Relaxed structures from a DFT study of a Si dangling bond (backed by one Ge, one O and one Si) near the interface of HfO2/SiO2 on Si0.75Ge0.25(001) strained to Si

They can include metastable forms and reference structures, such as a clean host or a free molecule. Learned potentials proposed many of the starting structures, and made any amorphous part.

A reaction's end (Ge22H4Hf33O130Si100, charge +1, net moment 1 μB), relaxed in HSE06:
289
Lattice="10.8885 0 0 0 10.8885 0 1.0626 -0.3853 38.1647" pbc="T T T"
O 2.841 2.759 0.12
Si 4.046 3.853 0.233
O 8.31 8.135 0.169
Si 9.477 9.264 0.21
Si 1.594 1.74 0.337
Si 2 7.059 0.292
Si 4.067 9.39 0.284
Si 7.204 6.979 0.41
Si 7.497 1.797 0.497
Si 9.132 3.561 0.501
Si 0.246 8.132 1.502
Si 8.514 0.046 1.639
Ge 2.825 0.052 1.551
Si 5.674 2.769 1.618
Si 3.069 5.505 1.637
Ge 5.581 8.177 1.635
Ge 8.297 5.383 1.742
Ge 0.059 2.746 1.771
Si 4.293 1.37 2.94
Ge 1.552 4.212 2.991
Si 9.81 6.783 2.957
Si 1.515 9.515 2.972
Ge 7.015 9.612 2.968
Si 6.908 4.085 3.139
Si 4.33 6.799 3.113
Si 9.76 1.285 3.18
Ge 2.926 2.733 4.347
Ge 8.402 8.153 4.335
Si 5.608 0.038 4.371
Si 8.339 2.708 4.424
Si 0.195 5.503 4.431
Si 2.907 8.195 4.365
Si 5.645 5.467 4.514
Si 0.255 10.835 4.468
Si 6.967 1.364 5.747
Si 1.559 6.851 5.746
Si 1.585 1.363 5.793
Si 4.25 4.099 5.777
Si 9.728 4.089 5.771
Si 7.045 6.824 5.81
Si 4.28 9.544 5.76
Si 9.735 9.513 5.765
Ge 8.348 -0.003 7.122
Si 0.203 2.725 7.142
Ge 5.601 2.713 7.138
Ge 2.895 5.475 7.146
Si 5.661 8.189 7.141
Si 2.963 0.042 7.154
Si 8.405 5.464 7.161
Ge 11.062 8.145 7.162
Si 9.731 1.365 8.506
Si 1.533 4.094 8.531
Ge 6.99 4.115 8.533
Si 4.323 6.811 8.509
Si 7 9.529 8.544
Ge 1.561 9.572 8.53
Si 4.283 1.367 8.581
Si 9.718 6.789 8.585
Si 5.687 0.021 9.917
Si 11.025 0.01 9.9
Ge 8.352 2.686 9.934
Si 2.931 2.788 9.889
Si 11.091 5.437 9.93
Si 5.61 5.461 9.928
Ge 2.983 8.176 9.909
Si 8.35 8.173 9.918
Si 1.532 1.406 11.132
Si 4.29 4.105 11.346
Si 9.697 4.104 11.268
Si 1.605 6.785 11.265
Si 6.956 6.837 11.258
Si 9.682 9.531 11.32
Si 4.361 9.565 11.269
Si 6.994 1.326 11.385
Ge 2.939 0.102 12.488
Ge 11.036 2.667 12.562
Si 11.167 8.195 12.575
Si 5.636 2.711 12.733
Ge 8.257 5.43 12.651
Si 2.975 5.535 12.705
Ge 5.647 8.174 12.733
Si 8.345 -0.035 12.785
Si 9.918 6.673 13.827
Ge 1.566 4.082 13.913
Si 1.64 9.587 13.865
Si 4.255 1.334 14.053
Si 9.754 1.303 14.064
Si 6.941 4.062 14.15
Si 4.226 6.911 14.196
Ge 6.931 9.582 14.315
H 9.253 7.766 14.804
Si 2.632 2.49 15.238
Si 0.531 0.166 15.286
Si 8.646 2.913 15.311
Si 10.886 5.164 15.287
Si 5.83 5.733 15.435
Si 3.23 8.761 15.359
Si 4.983 10.445 15.407
O 1.557 1.36 15.717
O 9.734 4.077 15.735
O 7.135 6.684 15.798
Si 8.019 8.013 15.819
O 3.064 3.281 16.578
O 8.13 2.158 16.657
O 11.164 10.235 16.681
H 5.271 -0.022 16.806
O 2.443 8.648 16.818
O 5.149 5.45 16.879
O 8.809 8.103 17.216
Si 1.256 9.381 17.678
O 6.452 3.544 18.016
Si 2.58 3.395 18.121
O 10.061 5.93 18.104
Si 7.837 2.715 18.156
O 1.056 4.007 18.19
Si 5.315 4.66 18.28
Si 9.781 7.497 18.407
O 11.186 8.279 18.368
O 9.207 3.497 18.582
O 2.653 1.931 18.762
O 3.815 4.247 18.762
Si 10.489 4.501 18.789
O 1.95 10.296 18.805
O 7.444 1.517 19.134
O 5.961 5.564 19.449
Si 2.047 0.769 19.692
O 9.013 7.702 19.825
O 11.43 1.263 20.049
O 6.656 10.072 20.133
Si 7.516 0.546 20.419
O 10.686 4.735 20.353
O 9.111 0.26 20.592
O 2.913 0.572 21.026
Si 6.384 5.19 20.976
Si 10.37 1.028 21.223
O 7.822 4.529 21.238
Si 9.194 7.982 21.422
Hf 5.989 8.802 21.48
O 5.269 4.17 21.59
O 6.384 6.664 21.664
O 7.058 1.203 21.806
O 3.234 5.758 21.829
O 10.362 8.945 21.76
Hf 9.707 4.461 21.999
O 4.144 8.221 22.008
O 10.02 2.417 22.053
O 7.851 8.564 22.22
O 2.855 3.142 22.327
O 9.316 6.572 22.259
O 1.551 7.708 22.308
Si 3.878 4.372 22.357
O 11.016 0.275 22.5
Si 3.011 7.192 22.527
O 5.393 10.264 22.747
Hf 3.138 1.035 22.946
O 11.274 4.8 23.305
Hf 0.695 9.235 23.295
O 2.588 9.957 23.442
Hf 7.567 6.637 23.508
Hf 6.572 0.844 23.703
O 4.887 1.939 23.745
O 1.578 1.816 23.874
O 3.831 4.605 24.008
O 6.462 5.009 23.985
Hf 10.429 1.539 24.124
O 8.848 4.856 24.104
O 8.399 1.977 24.166
O 3.346 7.22 24.199
O 5.869 7.613 24.203
Hf 1.838 3.826 24.34
Hf 4.431 9.2 24.306
O 11.455 7.825 24.819
Hf 10.417 6.029 24.894
O 10.639 10.607 24.899
O 8.724 7.437 24.952
O 6.214 10.151 25.062
O 3.706 0.324 25.227
Hf 7.489 3.604 25.18
Hf 5.032 5.916 25.153
O 11.002 3.062 25.42
O 1.37 5.481 25.612
O 6.569 1.673 25.695
Hf 4.531 2.185 25.88
O 2.707 3.001 26.051
O 5.575 4.004 26.088
Hf 2.147 7.311 26.176
O 3.701 8.769 26.196
O 6.693 6.26 26.484
O 3.745 6.022 26.668
O 8.603 9.761 26.686
O 9.786 5.99 26.769
Hf 6.819 -0.256 26.928
O 1.453 0.767 27.02
Hf 8.296 7.574 26.954
O 1.273 9.113 27.036
Hf 10.521 10.422 26.956
O 7.979 3.747 27.071
Hf 3.011 10.464 27.083
O 9.924 1.451 27.201
Hf 0.931 2.704 27.326
O 4.686 0.886 27.511
O 6.505 8.808 27.726
Hf 6.505 4.911 28.059
O 1.933 6.891 28.228
O 9.968 7.924 28.188
O 7.257 1.13 28.347
O 10.381 3.905 28.363
Hf 8.868 2.489 28.543
O 2.239 3.773 28.481
O 4.905 3.666 28.622
Hf 3.371 5.459 28.654
O 8.019 6.166 28.705
Hf 9.952 5.848 28.912
O 5.212 6.384 29.005
O 2.763 9.708 29.038
O 10.616 10.32 29.032
Hf 0.825 8.501 29.141
Hf 5.592 1.874 29.366
O 0.916 1.858 29.519
O 7.293 3.457 29.57
Hf 5.766 8.321 29.557
O 5.4 10.468 29.805
O 3.728 1.497 30.061
O 11.061 6.925 30.276
O 9.262 1.861 30.43
Hf 2.352 2.958 30.365
O 2.891 5.093 30.536
O 7.377 8.201 30.54
Hf 10.888 0.474 30.746
Hf 3.608 10.355 30.685
O 9.539 4.637 30.916
O 0.894 9.347 31.047
O 4.41 8.47 31.059
O 5.852 2.483 31.406
Hf 7.925 3.228 31.561
O 1.943 0.835 31.762
O 1.061 3.675 31.824
Si 10.581 4.482 32.129
Si 7.712 8.397 32.105
O 3.507 3.375 32.223
O 7.071 4.91 32.249
Hf 11.158 7.851 32.303
O 9.877 0.086 32.439
O 2.396 7.201 32.423
O 9.169 7.835 32.367
O 7.463 9.941 32.483
Hf 2.515 5.175 32.617
Si 4.826 2.586 32.673
O 7.812 1.696 32.8
O 11.239 5.798 32.777
O 6.505 7.579 32.92
O 3.213 9.828 32.861
O 4.248 1.108 33.042
Si 8.409 0.235 33.087
O 4.73 5.94 33.106
Hf 4.055 7.941 33.124
Si 2.741 0.461 33.15
O 9.773 3.571 33.238
Si 6.378 5.929 33.253
O 5.425 3.297 34.013
O 11.19 8.696 34.1
O 1.919 0.771 34.467
O 2.437 5.186 34.58
O 8.263 0.049 34.71
O 7.186 5.831 34.667
Si 9.982 3.414 34.894
O 3.42 7.595 34.982
O 11.507 2.868 35.244
O 8.798 2.48 35.433
O 9.627 4.887 35.442
O 9.265 7.443 35.419
O 3.485 2.513 35.504
Si 5.109 2.771 35.536
Si 10.76 8.116 35.53
Si 1.953 1.939 35.596
Si 8.486 6.041 35.624
Si 2.443 6.434 35.598
Si 7.805 1.222 35.716
O 6.195 1.549 35.669
O 11.83 6.966 35.898
O 5.439 3.757 36.797
O 10.809 9.187 36.785
O 1.862 1.243 37.057
O 2.851 5.858 37.07
O 7.868 5.974 37.125
O 8.111 0.761 37.227
H 5.785 9.581 37.248
H 10.695 3.616 37.352
O 4.01 7.915 37.986
